Relaxed structures from a DFT study of Mg on Pd's site at the 1/2⟨110⟩ edge dislocation in Pd (Fm-3m)

They can include metastable forms and reference structures, such as a clean host or a free molecule. Learned potentials proposed many of the starting structures, and made any amorphous part.

The defect in the dipole's cell (MgPd743), relaxed in PBEsol with the first 502 atoms held:
744
Lattice="42.7653 0 0 0.0709 26.8455 2.3746 0 0 9.4982" pbc="T T T"
Pd 17.099 1.223 0.717
Pd 42.672 1.163 0.729
Pd 2.759 1.301 0.702
Pd 5.615 1.403 0.681
Pd 8.49 1.445 0.675
Pd 11.375 1.429 0.677
Pd 14.242 1.353 0.69
Pd 28.56 7.422 0.691
Pd 31.296 7.415 0.692
Pd 34.032 7.45 0.688
Pd 25.825 7.469 0.686
Pd 36.768 7.527 0.678
Pd 23.094 7.56 0.677
Pd 17.703 7.836 0.699
Pd 2.09 7.926 0.721
Pd 34.149 0.783 0.792
Pd 36.985 0.884 0.775
Pd 39.826 1.018 0.753
Pd 15.075 7.994 0.783
Pd 4.701 8.055 0.832
Pd 12.482 8.064 0.921
Pd 9.889 8.043 1.013
Pd 7.291 8.064 0.969
Pd 1.243 3.424 1.444
Pd 15.761 3.484 1.424
Pd 4.111 3.552 1.403
Pd 7.01 3.616 1.367
Pd 9.948 3.619 1.358
Pd 12.875 3.589 1.381
Pd 29.904 2.946 1.537
Pd 27.099 2.981 1.532
Pd 32.707 2.965 1.535
Pd 35.514 3.035 1.523
Pd 24.288 3.066 1.517
Pd 38.33 3.146 1.502
Pd 21.464 3.19 1.493
Pd 18.623 3.336 1.463
Pd 41.16 3.28 1.475
Pd 32.646 9.678 1.485
Pd 35.349 9.732 1.488
Pd 38.043 9.832 1.492
Pd 19.187 10.027 1.525
Pd 40.721 9.968 1.505
Pd 0.616 10.122 1.538
Pd 16.535 10.191 1.566
Pd 3.267 10.27 1.586
Pd 5.924 10.349 1.65
Pd 13.882 10.313 1.624
Pd 37.923 16.639 1.573
Pd 40.577 16.795 1.613
Pd 0.483 16.94 1.633
Pd 3.171 17.056 1.639
Pd 5.872 17.128 1.643
Pd 11.281 17.143 1.644
Pd 13.982 17.092 1.639
Pd 8.577 17.154 1.645
Pd 11.226 10.348 1.686
Pd 8.577 10.352 1.699
Pd 8.475 5.786 1.98
Pd 11.438 5.781 2
Pd 14.426 5.729 2.107
Pd 5.493 5.775 2.059
Pd 39.642 5.413 2.242
Pd 20.17 5.457 2.229
Pd 42.453 5.544 2.21
Pd 17.334 5.599 2.187
Pd 2.546 5.68 2.16
Pd 25.754 5.236 2.28
Pd 28.529 5.183 2.29
Pd 31.3 5.176 2.292
Pd 34.073 5.216 2.284
Pd 22.97 5.331 2.259
Pd 36.852 5.298 2.267
Pd 36.66 12.037 2.307
Pd 39.332 12.167 2.324
Pd 41.996 12.32 2.348
Pd 4.317 26.004 2.342
Pd 12.827 26.043 2.337
Pd 7.152 26.075 2.332
Pd 9.99 26.089 2.332
Pd 1.894 12.47 2.375
Pd 15.253 12.525 2.39
Pd 4.564 12.58 2.404
Pd 7.238 12.622 2.434
Pd 9.909 12.623 2.443
Pd 12.581 12.602 2.422
Pd 39.099 18.989 2.442
Pd 4.473 19.346 2.444
Pd 7.209 19.397 2.438
Pd 9.945 19.406 2.438
Pd 12.681 19.374 2.441
Pd 35.701 25.475 2.435
Pd 38.553 25.603 2.409
Pd 41.402 25.748 2.385
Pd 1.48 25.888 2.362
Pd 15.665 25.943 2.352
Pd 41.786 19.131 2.461
Pd 1.74 19.254 2.455
Pd 9.933 1.444 3.05
Pd 21.734 7.62 3.048
Pd 38.132 7.58 3.047
Pd 40.849 7.706 3.042
Pd 38.405 0.949 3.139
Pd 18.526 1.148 3.105
Pd 41.248 1.09 3.115
Pd 1.333 1.235 3.09
Pd 15.671 1.293 3.078
Pd 4.186 1.359 3.065
Pd 7.05 1.432 3.051
Pd 12.811 1.399 3.056
Pd 27.192 7.44 3.064
Pd 29.928 7.414 3.066
Pd 32.664 7.428 3.065
Pd 24.458 7.51 3.056
Pd 35.4 7.484 3.058
Pd 0.767 7.849 3.065
Pd 19.036 7.759 3.056
Pd 16.382 7.917 3.107
Pd 3.401 8 3.143
Pd 37.971 14.367 3.131
Pd 32.732 0.751 3.17
Pd 35.567 0.828 3.159
Pd 13.777 8.047 3.224
Pd 40.634 14.519 3.158
Pd 0.533 14.671 3.181
Pd 3.207 14.797 3.197
Pd 13.942 14.833 3.203
Pd 5.89 14.87 3.212
Pd 8.575 14.893 3.223
Pd 11.259 14.882 3.219
Pd 3.027 21.535 3.233
Pd 5.805 21.612 3.218
Pd 8.577 21.646 3.212
Pd 11.348 21.633 3.215
Pd 14.124 21.575 3.226
Pd 5.997 8.076 3.279
Pd 37.345 21.156 3.336
Pd 40.196 21.293 3.289
Pd 0.238 21.423 3.258
Pd 8.589 8.047 3.383
Pd 11.187 8.053 3.356
Pd 8.476 3.621 3.733
Pd 11.417 3.611 3.74
Pd 17.194 3.412 3.819
Pd 42.581 3.352 3.835
Pd 2.674 3.493 3.799
Pd 14.322 3.546 3.776
Pd 5.555 3.595 3.758
Pd 31.305 2.949 3.912
Pd 25.695 3.018 3.901
Pd 28.502 2.957 3.91
Pd 34.11 2.994 3.905
Pd 22.878 3.124 3.88
Pd 36.921 3.086 3.888
Pd 39.743 3.211 3.863
Pd 20.046 3.261 3.853
Pd 33.998 9.699 3.861
Pd 36.698 9.776 3.864
Pd 39.384 9.897 3.871
Pd 42.053 10.044 3.894
Pd 17.86 10.109 3.918
Pd 1.941 10.2 3.935
Pd 4.595 10.321 3.991
Pd 12.553 10.34 4.032
Pd 15.209 10.262 3.968
Pd 39.249 16.718 3.97
Pd 41.91 16.87 4
Pd 1.825 17.003 4.012
Pd 4.52 17.098 4.015
Pd 7.224 17.146 4.019
Pd 12.632 17.124 4.016
Pd 9.929 17.153 4.02
Pd 41.49 23.557 4.024
Pd 1.553 23.69 3.998
Pd 15.594 23.741 3.99
Pd 4.367 23.796 3.978
Pd 12.782 23.831 3.973
Pd 7.174 23.86 3.968
Pd 9.977 23.872 3.967
Pd 9.901 10.349 4.076
Pd 7.252 10.355 4.055
Pd 38.644 23.414 4.054
Pd 6.989 5.788 4.382
Pd 9.954 5.783 4.352
Pd 12.933 5.767 4.423
Pd 4.006 5.738 4.491
Pd 15.892 5.67 4.529
Pd 24.363 5.279 4.645
Pd 21.572 5.391 4.62
Pd 38.245 5.352 4.63
Pd 18.758 5.527 4.585
Pd 41.043 5.477 4.601
Pd 1.108 5.613 4.563
Pd 27.142 5.204 4.661
Pd 29.914 5.174 4.666
Pd 32.686 5.19 4.664
Pd 35.461 5.252 4.652
Pd 35.319 11.989 4.675
Pd 37.998 12.097 4.69
Pd 40.665 12.242 4.71
Pd 0.562 12.397 4.736
Pd 42.824 25.82 4.747
Pd 17.086 25.878 4.738
Pd 2.899 25.951 4.726
Pd 5.735 26.046 4.71
Pd 14.246 25.999 4.718
Pd 8.571 26.089 4.706
Pd 11.409 26.073 4.708
Pd 3.228 12.533 4.763
Pd 16.587 12.46 4.75
Pd 5.901 12.609 4.794
Pd 8.574 12.625 4.817
Pd 11.244 12.617 4.81
Pd 13.917 12.572 4.78
Pd 37.772 18.913 4.79
Pd 40.437 19.062 4.831
Pd 0.378 19.195 4.834
Pd 3.105 19.305 4.824
Pd 14.048 19.342 4.819
Pd 5.841 19.377 4.815
Pd 8.577 19.406 4.812
Pd 11.313 19.395 4.813
Pd 37.128 25.535 4.797
Pd 39.978 25.675 4.771
Pd 5.615 1.403 5.43
Pd 8.49 1.445 5.424
Pd 11.375 1.429 5.426
Pd 14.242 1.353 5.44
Pd 28.56 7.422 5.44
Pd 31.296 7.415 5.441
Pd 34.032 7.45 5.437
Pd 25.825 7.469 5.435
Pd 36.768 7.527 5.427
Pd 23.094 7.56 5.426
Pd 39.493 7.641 5.417
Pd 20.381 7.686 5.423
Pd 17.703 7.836 5.448
Pd 42.196 7.776 5.423
Pd 34.149 0.783 5.541
Pd 36.985 0.884 5.524
Pd 39.826 1.018 5.502
Pd 17.099 1.223 5.466
Pd 42.672 1.163 5.478
Pd 2.759 1.301 5.452
Pd 2.09 7.926 5.47
Pd 15.075 7.994 5.532
Pd 36.638 14.301 5.492
Pd 39.303 14.441 5.519
Pd 41.965 14.597 5.545
Pd 4.701 8.055 5.581
Pd 1.869 14.739 5.564
Pd 4.548 14.841 5.579
Pd 15.282 14.788 5.569
Pd 7.233 14.886 5.593
Pd 9.917 14.891 5.597
Pd 12.601 14.864 5.586
Pd 41.603 21.359 5.647
Pd 1.634 21.482 5.619
Pd 4.417 21.579 5.599
Pd 7.191 21.635 5.588
Pd 9.963 21.645 5.587
Pd 12.735 21.609 5.594
Pd 7.291 8.064 5.718
Pd 12.482 8.064 5.67
Pd 38.778 21.224 5.683
Pd 9.889 8.043 5.763
Pd 7.01 3.616 6.116
Pd 9.948 3.619 6.107
Pd 12.875 3.589 6.13
Pd 21.464 3.19 6.242
Pd 18.623 3.336 6.212
Pd 41.16 3.28 6.225
Pd 1.243 3.424 6.193
Pd 15.761 3.484 6.173
Pd 4.111 3.552 6.153
Pd 32.646 9.678 6.234
Pd 35.349 9.732 6.237
Pd 38.043 9.832 6.241
Pd 29.904 2.946 6.286
Pd 27.099 2.981 6.281
Pd 32.707 2.965 6.284
Pd 35.514 3.035 6.272
Pd 24.288 3.066 6.266
Pd 38.33 3.146 6.251
Pd 19.187 10.027 6.274
Pd 40.721 9.968 6.254
Pd 0.616 10.122 6.287
Pd 16.535 10.191 6.316
Pd 3.267 10.27 6.336
Pd 37.923 16.639 6.322
Pd 5.771 23.834 6.346
Pd 8.575 23.873 6.341
Pd 11.379 23.858 6.343
Pd 5.924 10.349 6.399
Pd 11.226 10.348 6.435
Pd 13.882 10.313 6.373
Pd 8.577 10.352 6.448
Pd 40.577 16.795 6.362
Pd 0.483 16.94 6.382
Pd 3.171 17.056 6.388
Pd 5.872 17.128 6.392
Pd 11.281 17.143 6.393
Pd 13.982 17.092 6.388
Pd 8.577 17.154 6.395
Pd 37.213 23.344 6.448
Pd 40.069 23.486 6.413
Pd 0.141 23.626 6.385
Pd 2.961 23.748 6.362
Pd 14.187 23.792 6.355
Pd 8.475 5.786 6.729
Pd 11.438 5.781 6.749
Pd 5.493 5.775 6.808
Pd 17.334 5.599 6.937
Pd 2.546 5.68 6.909
Pd 14.426 5.729 6.856
Pd 25.754 5.236 7.029
Pd 28.529 5.183 7.039
Pd 31.3 5.176 7.041
Pd 34.073 5.216 7.034
Pd 22.97 5.331 7.008
Pd 36.852 5.298 7.016
Pd 39.642 5.413 6.991
Pd 20.17 5.457 6.978
Pd 42.453 5.544 6.959
Pd 36.66 12.037 7.057
Pd 39.332 12.167 7.073
Pd 41.996 12.32 7.097
Pd 1.894 12.47 7.124
Pd 15.253 12.525 7.139
Pd 41.402 25.748 7.134
Pd 1.48 25.888 7.111
Pd 15.665 25.943 7.102
Pd 4.317 26.004 7.091
Pd 12.827 26.043 7.086
Pd 7.152 26.075 7.082
Pd 9.99 26.089 7.081
Pd 4.564 12.58 7.153
Pd 7.238 12.622 7.183
Pd 9.909 12.623 7.192
Pd 12.581 12.602 7.171
Pd 39.099 18.989 7.191
Pd 41.786 19.131 7.21
Pd 1.74 19.254 7.204
Pd 4.473 19.346 7.193
Pd 7.209 19.397 7.187
Pd 9.945 19.406 7.187
Pd 12.681 19.374 7.19
Pd 35.701 25.475 7.185
Pd 38.553 25.603 7.159
Pd 1.333 1.235 7.839
Pd 15.671 1.293 7.827
Pd 4.186 1.359 7.814
Pd 7.05 1.432 7.799
Pd 9.933 1.444 7.799
Pd 12.811 1.399 7.805
Pd 27.192 7.44 7.813
Pd 29.928 7.414 7.815
Pd 32.664 7.428 7.814
Pd 24.458 7.51 7.805
Pd 35.4 7.484 7.807
Pd 21.734 7.62 7.797
Pd 38.132 7.58 7.796
Pd 40.849 7.706 7.791
Pd 0.767 7.849 7.814
Pd 19.036 7.759 7.804
Pd 32.732 0.751 7.919
Pd 35.567 0.828 7.908
Pd 38.405 0.949 7.887
Pd 18.526 1.148 7.854
Pd 41.248 1.09 7.864
Pd 16.382 7.917 7.856
Pd 3.401 8 7.892
Pd 37.971 14.367 7.88
Pd 40.634 14.519 7.907
Pd 0.533 14.671 7.93
Pd 3.207 14.797 7.946
Pd 13.777 8.047 7.973
Pd 5.997 8.076 8.028
Pd 13.942 14.833 7.953
Pd 5.89 14.87 7.961
Pd 8.575 14.893 7.972
Pd 11.259 14.883 7.968
Pd 40.196 21.293 8.038
Pd 0.238 21.423 8.007
Pd 3.027 21.535 7.982
Pd 5.805 21.612 7.967
Pd 8.577 21.646 7.961
Pd 11.348 21.633 7.964
Pd 14.124 21.575 7.975
Pd 8.589 8.047 8.132
Pd 11.187 8.053 8.105
Pd 37.345 21.156 8.085
Pd 2.674 3.493 8.548
Pd 14.322 3.546 8.525
Pd 5.555 3.595 8.507
Pd 8.476 3.621 8.482
Pd 11.417 3.611 8.489
Pd 22.878 3.124 8.629
Pd 36.921 3.086 8.637
Pd 39.743 3.211 8.612
Pd 20.046 3.261 8.602
Pd 17.194 3.412 8.568
Pd 42.581 3.352 8.584
Pd 33.998 9.699 8.61
Pd 36.698 9.776 8.613
Pd 39.384 9.897 8.62
Pd 42.053 10.044 8.642
Pd 31.305 2.949 8.66
Pd 25.695 3.018 8.65
Pd 28.502 2.957 8.659
Pd 34.11 2.994 8.654
Pd 17.86 10.109 8.667
Pd 1.941 10.2 8.684
Pd 4.595 10.321 8.74
Pd 15.209 10.262 8.717
Pd 39.249 16.718 8.719
Pd 41.91 16.87 8.749
Pd 1.553 23.69 8.748
Pd 15.594 23.741 8.739
Pd 4.367 23.796 8.727
Pd 12.782 23.831 8.722
Pd 7.174 23.86 8.717
Pd 9.977 23.872 8.716
Pd 9.901 10.349 8.825
Pd 12.553 10.34 8.781
Pd 7.252 10.355 8.804
Pd 1.825 17.003 8.761
Pd 4.52 17.098 8.764
Pd 7.224 17.146 8.768
Pd 12.632 17.124 8.765
Pd 9.929 17.153 8.769
Pd 38.644 23.414 8.804
Pd 41.49 23.557 8.773
Pd 6.989 5.788 9.131
Pd 9.954 5.783 9.101
Pd 4.006 5.738 9.24
Pd 12.933 5.767 9.172
Pd 18.758 5.527 9.334
Pd 1.108 5.613 9.312
Pd 15.892 5.67 9.278
Pd 27.142 5.204 9.41
Pd 29.914 5.174 9.415
Pd 32.686 5.19 9.413
Pd 24.363 5.279 9.394
Pd 35.461 5.252 9.401
Pd 21.572 5.391 9.368
Pd 38.245 5.352 9.379
Pd 41.043 5.477 9.35
Pd 35.319 11.989 9.424
Pd 37.998 12.097 9.438
Pd 40.665 12.242 9.459
Pd 0.562 12.397 9.485
Pd 3.228 12.533 9.512
Pd 16.587 12.46 9.499
Pd 5.901 12.609 9.543
Pd 13.917 12.572 9.529
Pd 37.772 18.913 9.539
Pd 37.128 25.535 9.546
Pd 39.978 25.675 9.52
Pd 42.824 25.82 9.496
Pd 17.086 25.878 9.487
Pd 2.899 25.951 9.474
Pd 5.735 26.046 9.459
Pd 14.246 25.999 9.467
Pd 8.571 26.089 9.455
Pd 11.409 26.073 9.457
Pd 8.574 12.625 9.566
Pd 11.244 12.617 9.559
Pd 40.437 19.062 9.58
Pd 0.378 19.195 9.583
Pd 3.105 19.305 9.573
Pd 14.048 19.342 9.568
Pd 5.841 19.377 9.564
Pd 8.577 19.406 9.561
Pd 11.313 19.395 9.562
Pd 39.493 7.641 10.166
Pd 20.381 7.686 10.172
Pd 42.196 7.776 10.172
Pd 36.638 14.301 10.241
Pd 39.303 14.441 10.268
Pd 41.965 14.597 10.294
Pd 1.869 14.739 10.313
Pd 4.548 14.841 10.328
Pd 15.282 14.788 10.318
Pd 7.233 14.886 10.342
Pd 9.917 14.891 10.346
Pd 12.601 14.864 10.335
Pd 4.417 21.579 10.348
Pd 7.191 21.635 10.337
Pd 9.963 21.645 10.336
Pd 12.735 21.609 10.343
Pd 38.778 21.224 10.432
Pd 41.603 21.359 10.396
Pd 1.634 21.482 10.368
Pd 0.141 23.626 11.134
Pd 2.961 23.748 11.111
Pd 5.771 23.834 11.095
Pd 14.187 23.792 11.104
Pd 8.575 23.873 11.09
Pd 11.379 23.858 11.092
Pd 37.213 23.344 11.197
Pd 40.069 23.486 11.162
Pd 19.953 1.07 0.744
Pd 28.477 0.745 0.796
Pd 31.316 0.735 0.798
Pd 25.638 0.81 0.789
Pd 22.8 0.925 0.769
Pd 27.238 9.693 1.487
Pd 29.941 9.666 1.483
Pd 24.54 9.761 1.492
Pd 21.854 9.874 1.502
Pd 24.654 16.549 1.521
Pd 35.269 16.508 1.518
Pd 22.002 16.688 1.576
Pd 19.343 16.851 1.612
Pd 16.671 16.993 1.629
Pd 28.637 18.781 2.124
Pd 31.269 18.768 2.125
Pd 33.86 18.745 2.242
Mg 26.055 18.789 2.235
Pd 28.609 11.938 2.282
Pd 31.292 11.93 2.28
Pd 25.926 11.985 2.297
Pd 33.977 11.957 2.293
Pd 23.247 12.075 2.315
Pd 20.579 12.22 2.334
Pd 17.918 12.383 2.361
Pd 36.457 18.836 2.372
Pd 23.484 18.875 2.376
Pd 20.814 19.04 2.441
Pd 15.413 19.3 2.448
Pd 24.22 25.509 2.43
Pd 21.365 25.65 2.402
Pd 18.511 25.804 2.375
Pd 18.127 19.186 2.455
Pd 27.081 25.416 2.45
Pd 29.966 25.381 2.456
Pd 32.843 25.395 2.453
Pd 21.377 0.995 3.132
Pd 27.285 14.226 3.072
Pd 29.955 14.201 3.056
Pd 32.627 14.201 3.071
Pd 35.302 14.25 3.102
Pd 24.613 14.287 3.106
Pd 21.946 14.414 3.134
Pd 29.897 0.732 3.172
Pd 27.058 0.769 3.168
Pd 24.22 0.862 3.155
Pd 19.284 14.577 3.161
Pd 16.618 14.728 3.184
Pd 16.911 21.477 3.249
Pd 22.576 21.196 3.325
Pd 19.719 21.345 3.28
Pd 25.524 21.077 3.441
Pd 34.415 21.051 3.428
Pd 28.477 21.046 3.518
Pd 31.432 21.034 3.518
Pd 28.632 16.484 3.803
Pd 31.284 16.469 3.805
Pd 25.888 9.721 3.863
Pd 28.589 9.676 3.858
Pd 31.293 9.668 3.858
Pd 23.194 9.812 3.87
Pd 20.518 9.948 3.885
Pd 25.98 16.511 3.858
Pd 33.94 16.476 3.86
Pd 23.325 16.608 3.922
Pd 36.597 16.566 3.922
Pd 20.67 16.769 3.97
Pd 18.008 16.926 3.997
Pd 15.328 17.048 4.01
Pd 21.271 23.46 4.046
Pd 18.424 23.613 4.014
Pd 27.033 23.234 4.133
Pd 32.89 23.207 4.135
Pd 24.129 23.322 4.087
Pd 35.78 23.281 4.094
Pd 29.962 23.206 4.15
Pd 27.352 18.77 4.536
Pd 29.955 18.782 4.475
Pd 32.559 18.751 4.547
Pd 29.95 11.931 4.653
Pd 32.635 11.938 4.66
Pd 24.585 12.019 4.68
Pd 27.267 11.954 4.662
Pd 21.912 12.143 4.698
Pd 19.248 12.302 4.721
Pd 24.764 18.805 4.691
Pd 35.154 18.775 4.687
Pd 22.148 18.957 4.782
Pd 19.48 19.116 4.827
Pd 16.774 19.248 4.828
Pd 28.523 25.392 4.828
Pd 31.407 25.379 4.831
Pd 34.275 25.427 4.821
Pd 25.646 25.455 4.817
Pd 22.788 25.579 4.793
Pd 19.937 25.727 4.763
Pd 28.62 14.206 5.434
Pd 31.291 14.197 5.434
Pd 28.477 0.743 5.545
Pd 31.316 0.734 5.547
Pd 25.639 0.809 5.537
Pd 22.8 0.925 5.519
Pd 19.953 1.071 5.493
Pd 25.948 14.235 5.467
Pd 33.965 14.217 5.461
Pd 23.277 14.339 5.495
Pd 20.615 14.495 5.523
Pd 17.953 14.657 5.548
Pd 18.312 21.414 5.638
Pd 15.516 21.53 5.611
Pd 24.019 21.129 5.74
Pd 35.892 21.094 5.75
Pd 21.137 21.271 5.673
Pd 26.996 21.049 5.857
Pd 29.96 21.037 5.9
Pd 32.918 21.031 5.859
Pd 27.238 9.691 6.235
Pd 29.941 9.667 6.231
Pd 24.539 9.758 6.241
Pd 27.308 16.483 6.199
Pd 29.96 16.474 6.171
Pd 32.61 16.465 6.203
Pd 21.853 9.875 6.25
Pd 24.65 16.539 6.266
Pd 35.269 16.509 6.268
Pd 21.998 16.686 6.323
Pd 19.344 16.852 6.361
Pd 16.672 16.994 6.379
Pd 22.7 23.385 6.442
Pd 19.846 23.538 6.404
Pd 17.008 23.681 6.375
Pd 28.492 23.211 6.516
Pd 31.428 23.2 6.521
Pd 34.339 23.233 6.491
Pd 25.575 23.258 6.483
Pd 28.668 18.771 6.877
Pd 31.265 18.768 6.874
Pd 28.609 11.936 7.03
Pd 31.293 11.929 7.028
Pd 25.925 11.975 7.047
Pd 33.978 11.957 7.042
Pd 33.858 18.745 6.99
Pd 26.066 18.765 6.989
Pd 23.247 12.073 7.064
Pd 20.579 12.22 7.083
Pd 17.918 12.384 7.11
Pd 36.458 18.836 7.121
Pd 23.456 18.875 7.117
Pd 18.511 25.804 7.124
Pd 20.822 19.041 7.191
Pd 18.133 19.187 7.205
Pd 15.413 19.3 7.198
Pd 27.081 25.414 7.196
Pd 29.963 25.377 7.204
Pd 32.843 25.394 7.203
Pd 24.219 25.508 7.181
Pd 21.363 25.651 7.153
Pd 27.285 14.215 7.822
Pd 29.956 14.197 7.804
Pd 32.627 14.201 7.82
Pd 29.896 0.732 7.921
Pd 27.057 0.769 7.917
Pd 24.221 0.862 7.904
Pd 21.378 0.995 7.881
Pd 35.302 14.25 7.852
Pd 24.611 14.28 7.857
Pd 21.945 14.412 7.884
Pd 19.285 14.578 7.911
Pd 16.619 14.728 7.934
Pd 19.721 21.346 8.031
Pd 16.912 21.476 7.998
Pd 22.57 21.198 8.08
Pd 34.412 21.05 8.179
Pd 25.501 21.072 8.173
Pd 28.481 21.039 8.258
Pd 31.43 21.031 8.269
Pd 25.887 9.719 8.613
Pd 28.589 9.673 8.607
Pd 31.294 9.668 8.607
Pd 23.194 9.81 8.619
Pd 20.517 9.947 8.634
Pd 25.98 16.502 8.609
Pd 28.633 16.473 8.555
Pd 31.282 16.468 8.556
Pd 33.939 16.475 8.61
Pd 23.325 16.606 8.675
Pd 36.597 16.566 8.671
Pd 20.675 16.772 8.721
Pd 18.011 16.927 8.747
Pd 15.328 17.049 8.758
Pd 24.14 23.313 8.839
Pd 35.779 23.28 8.844
Pd 21.272 23.462 8.797
Pd 18.424 23.613 8.764
Pd 27.028 23.229 8.873
Pd 29.956 23.203 8.898
Pd 32.888 23.207 8.884
Pd 29.96 18.777 9.239
Pd 27.359 18.763 9.293
Pd 32.563 18.75 9.297
Pd 29.951 11.926 9.401
Pd 32.635 11.937 9.409
Pd 24.586 12.019 9.43
Pd 27.267 11.951 9.412
Pd 21.91 12.138 9.446
Pd 24.774 18.801 9.441
Pd 35.156 18.774 9.436
Pd 19.248 12.302 9.47
Pd 22.158 18.962 9.546
Pd 22.792 25.576 9.541
Pd 19.937 25.728 9.513
Pd 19.485 19.117 9.577
Pd 16.775 19.247 9.576
Pd 28.519 25.39 9.576
Pd 31.404 25.378 9.579
Pd 34.274 25.426 9.57
Pd 25.649 25.453 9.567
Pd 25.949 14.248 10.213
Pd 28.624 14.197 10.181
Pd 31.291 14.196 10.183
Pd 33.964 14.217 10.21
Pd 23.274 14.332 10.243
Pd 20.614 14.495 10.272
Pd 17.953 14.657 10.297
Pd 21.141 21.273 10.427
Pd 18.312 21.414 10.388
Pd 15.516 21.53 10.36
Pd 24.043 21.129 10.499
Pd 35.894 21.093 10.498
Pd 32.916 21.032 10.608
Pd 27.023 21.051 10.6
Pd 29.953 21.038 10.653
Pd 29.953 16.476 10.923
Pd 27.304 16.493 10.953
Pd 32.609 16.465 10.952
Pd 17.007 23.681 11.125
Pd 34.339 23.232 11.239
Pd 25.586 23.254 11.238
Pd 22.705 23.384 11.188
Pd 19.846 23.538 11.153
Pd 28.495 23.219 11.273
Pd 31.427 23.202 11.27
